Relaxed structures: Fm-3m GeTe(100) on P63/mmc MoSe2(0001)

5 cells of GeTe(100) on 9 of MoSe2(0001), with [001] along [1-100]; the film is strained by +0.2% and −3.6% in the plane and +0.1% along its normal. The learned potential PET-MAD placed the film on the substrate, for up to three pairs of terminations. DFT then relaxed up to 6 Å on each side of the interface, with the rest of the substrate held and the rest of the film rigid, and the same atoms of each slab alone.

The interface (40 Ge, 36 Mo, 72 Se and 40 Te atoms), relaxed in r2SCAN+rVV10:
188
Lattice="0 5.733 0 -14.8948 -2.8665 0 0 0 60.48" pbc="T T F"
Se -13.235 -1.911 6.578
Se -14.89 0.955 6.578
Se -11.58 0.955 6.578
Se -8.27 0.955 6.578
Se -4.96 0.955 6.578
Se -1.65 0.955 6.578
Se -9.925 3.822 6.578
Se -6.615 3.822 6.578
Se -3.305 3.822 6.578
Mo -14.892 -0.956 8.232
Mo -11.582 -0.956 8.232
Mo -8.272 -0.956 8.232
Mo -13.237 1.91 8.232
Mo -9.927 1.91 8.232
Mo -6.617 1.91 8.232
Mo -3.307 1.91 8.232
Mo -4.962 4.777 8.232
Mo -1.652 4.777 8.232
Se -13.237 -1.913 9.881
Se -14.892 0.954 9.881
Se -11.582 0.954 9.881
Se -8.273 0.954 9.881
Se -4.963 0.954 9.881
Se -1.653 0.954 9.881
Se -9.928 3.821 9.881
Se -6.617 3.821 9.881
Se -3.308 3.82 9.881
Se -11.585 -0.955 13.166
Se -8.275 -0.956 13.166
Se -4.965 -0.956 13.166
Se -13.24 1.911 13.166
Se -9.93 1.911 13.166
Se -6.62 1.911 13.166
Se -3.31 1.911 13.166
Se 0 1.911 13.166
Se -1.655 4.777 13.166
Mo -13.24 -1.911 14.825
Mo -9.93 -1.911 14.825
Mo -11.585 0.955 14.825
Mo -8.275 0.955 14.825
Mo -4.965 0.955 14.825
Mo -1.655 0.955 14.825
Mo -6.62 3.822 14.825
Mo -3.31 3.822 14.825
Mo 0 3.822 14.825
Se -11.585 -0.955 16.485
Se -8.275 -0.956 16.485
Se -4.965 -0.956 16.485
Se -13.24 1.911 16.485
Se -9.93 1.911 16.485
Se -6.62 1.911 16.485
Se -3.31 1.911 16.485
Se 0 1.911 16.485
Se -1.655 4.777 16.485
Se -13.24 -1.911 19.729
Se -9.93 -1.911 19.729
Se -11.585 0.955 19.729
Se -8.275 0.955 19.729
Se -4.965 0.955 19.729
Se -1.655 0.955 19.729
Se -6.62 3.822 19.729
Se -3.31 3.822 19.729
Se 0 3.822 19.729
Mo -11.585 -0.955 21.388
Mo -8.275 -0.956 21.388
Mo -4.965 -0.956 21.388
Mo -13.24 1.911 21.388
Mo -9.93 1.911 21.388
Mo -6.62 1.911 21.388
Mo -3.31 1.911 21.388
Mo 0 1.911 21.388
Mo -1.655 4.777 21.388
Se -13.24 -1.911 23.047
Se -9.93 -1.911 23.047
Se -11.585 0.955 23.047
Se -8.275 0.955 23.047
Se -4.965 0.955 23.047
Se -1.655 0.955 23.047
Se -6.62 3.822 23.047
Se -3.31 3.822 23.047
Se 0 3.822 23.047
Se -11.589 -0.935 26.309
Se -8.278 -0.941 26.311
Se -4.969 -0.935 26.31
Se -13.246 1.93 26.309
Se -9.932 1.93 26.309
Se -6.627 1.928 26.31
Se -3.314 1.931 26.309
Se -0.007 1.925 26.31
Se -1.656 4.793 26.31
Mo -13.245 -1.893 27.967
Mo -9.935 -1.894 27.968
Mo -11.588 0.978 27.964
Mo -8.281 0.969 27.969
Mo -4.971 0.977 27.965
Mo -1.663 0.97 27.969
Mo -6.622 3.837 27.969
Mo -3.312 3.842 27.966
Mo -0.002 3.835 27.969
Se -11.591 -0.925 29.622
Se -8.277 -0.949 29.625
Se -4.966 -0.928 29.624
Se -13.244 1.931 29.626
Se -9.934 1.928 29.628
Se -6.628 1.923 29.628
Se -3.318 1.936 29.625
Se -0.008 1.917 29.626
Se -1.654 4.787 29.627
Te -14.431 0.435 33.033
Te -8.476 0.435 33.035
Te -2.518 0.423 33.027
Te -11.454 3.286 33.025
Te -5.496 3.29 33.027
Ge -14.665 -2.46 33.156
Ge -11.684 0.388 33.162
Ge -5.729 0.399 33.158
Ge -8.707 3.267 33.156
Ge -2.748 3.254 33.156
Ge -14.597 0.415 35.844
Ge -8.639 0.417 35.847
Ge -2.681 0.408 35.841
Ge -11.618 3.277 35.839
Ge -5.661 3.279 35.842
Te -14.428 -2.435 35.946
Te -11.449 0.428 35.949
Te -5.491 0.427 35.947
Te -8.47 3.302 35.948
Te -2.511 3.293 35.947
Ge -14.451 -2.438 38.966
Te -14.451 0.429 38.966
Ge -11.472 0.429 38.966
Te -8.493 0.429 38.966
Ge -5.514 0.429 38.966
Te -2.535 0.429 38.966
Te -11.472 3.295 38.966
Ge -8.493 3.295 38.966
Te -5.514 3.295 38.966
Ge -2.535 3.295 38.966
Te -14.451 -2.438 41.942
Ge -14.451 0.429 41.942
Te -11.472 0.429 41.942
Ge -8.493 0.429 41.942
Te -5.514 0.429 41.942
Ge -2.535 0.429 41.942
Ge -11.472 3.295 41.942
Te -8.493 3.295 41.942
Ge -5.514 3.295 41.942
Te -2.535 3.295 41.942
Ge -14.451 -2.438 44.919
Te -14.451 0.429 44.919
Ge -11.472 0.429 44.919
Te -8.493 0.429 44.919
Ge -5.514 0.429 44.919
Te -2.535 0.429 44.919
Te -11.472 3.295 44.919
Ge -8.493 3.295 44.919
Te -5.514 3.295 44.919
Ge -2.535 3.295 44.919
Te -14.451 -2.438 47.895
Ge -14.451 0.429 47.895
Te -11.472 0.429 47.895
Ge -8.493 0.429 47.895
Te -5.514 0.429 47.895
Ge -2.535 0.429 47.895
Ge -11.472 3.295 47.895
Te -8.493 3.295 47.895
Ge -5.514 3.295 47.895
Te -2.535 3.295 47.895
Te -14.367 0.419 50.893
Te -8.409 0.419 50.893
Te -2.451 0.419 50.893
Te -11.388 3.286 50.893
Te -5.43 3.286 50.893
Ge -14.531 -2.427 51.012
Ge -11.552 0.439 51.012
Ge -5.594 0.439 51.012
Ge -8.573 3.306 51.012
Ge -2.615 3.306 51.012
Ge -14.6 0.456 53.67
Ge -8.642 0.456 53.67
Ge -2.684 0.456 53.67
Ge -11.621 3.322 53.67
Ge -5.663 3.322 53.67
Te -14.337 -2.453 53.88
Te -11.358 0.413 53.88
Te -5.4 0.413 53.88
Te -8.379 3.28 53.88
Te -2.421 3.28 53.88

The strained slab of Fm-3m GeTe(100) alone (40 Ge and 40 Te atoms), relaxed in r2SCAN+rVV10:
80
Lattice="0 5.733 0 -14.8948 -2.8665 0 0 0 34.56" pbc="T T F"
Te -14.42 0.409 6.834
Te -8.463 0.429 6.835
Te -2.505 0.398 6.833
Te -11.442 3.298 6.835
Te -5.484 3.273 6.834
Ge -14.662 -2.474 7.049
Ge -11.681 0.379 7.049
Ge -5.726 0.419 7.05
Ge -8.703 3.268 7.05
Ge -2.746 3.272 7.05
Ge -14.605 0.402 9.685
Ge -8.648 0.405 9.687
Ge -2.689 0.405 9.685
Ge -11.627 3.266 9.686
Ge -5.669 3.273 9.686
Te -14.435 -2.452 9.813
Te -11.456 0.422 9.813
Te -5.498 0.411 9.813
Te -8.477 3.287 9.813
Te -2.518 3.276 9.813
Ge -14.5 -2.455 12.816
Te -14.5 0.411 12.816
Ge -11.521 0.411 12.816
Te -8.542 0.411 12.816
Ge -5.563 0.411 12.816
Te -2.584 0.411 12.816
Te -11.521 3.278 12.816
Ge -8.542 3.278 12.816
Te -5.563 3.278 12.816
Ge -2.584 3.278 12.816
Te -14.5 -2.455 15.792
Ge -14.5 0.411 15.792
Te -11.521 0.411 15.792
Ge -8.542 0.411 15.792
Te -5.563 0.411 15.792
Ge -2.584 0.411 15.792
Ge -11.521 3.278 15.792
Te -8.542 3.278 15.792
Ge -5.563 3.278 15.792
Te -2.584 3.278 15.792
Ge -14.5 -2.455 18.768
Te -14.5 0.411 18.768
Ge -11.521 0.411 18.768
Te -8.542 0.411 18.768
Ge -5.563 0.411 18.768
Te -2.584 0.411 18.768
Te -11.521 3.278 18.768
Ge -8.542 3.278 18.768
Te -5.563 3.278 18.768
Ge -2.584 3.278 18.768
Te -14.5 -2.455 21.744
Ge -14.5 0.411 21.744
Te -11.521 0.411 21.744
Ge -8.542 0.411 21.744
Te -5.563 0.411 21.744
Ge -2.584 0.411 21.744
Ge -11.521 3.278 21.744
Te -8.542 3.278 21.744
Ge -5.563 3.278 21.744
Te -2.584 3.278 21.744
Te -14.416 0.402 24.743
Te -8.458 0.401 24.743
Te -2.5 0.402 24.743
Te -11.437 3.268 24.743
Te -5.479 3.268 24.743
Ge -14.58 -2.445 24.861
Ge -11.601 0.422 24.861
Ge -5.643 0.422 24.861
Ge -8.622 3.288 24.861
Ge -2.664 3.288 24.861
Ge -14.649 0.438 27.519
Ge -8.691 0.438 27.519
Ge -2.733 0.438 27.519
Ge -11.67 3.305 27.519
Ge -5.712 3.305 27.519
Te -14.386 -2.471 27.729
Te -11.407 0.396 27.729
Te -5.449 0.396 27.729
Te -8.428 3.262 27.729
Te -2.47 3.262 27.729
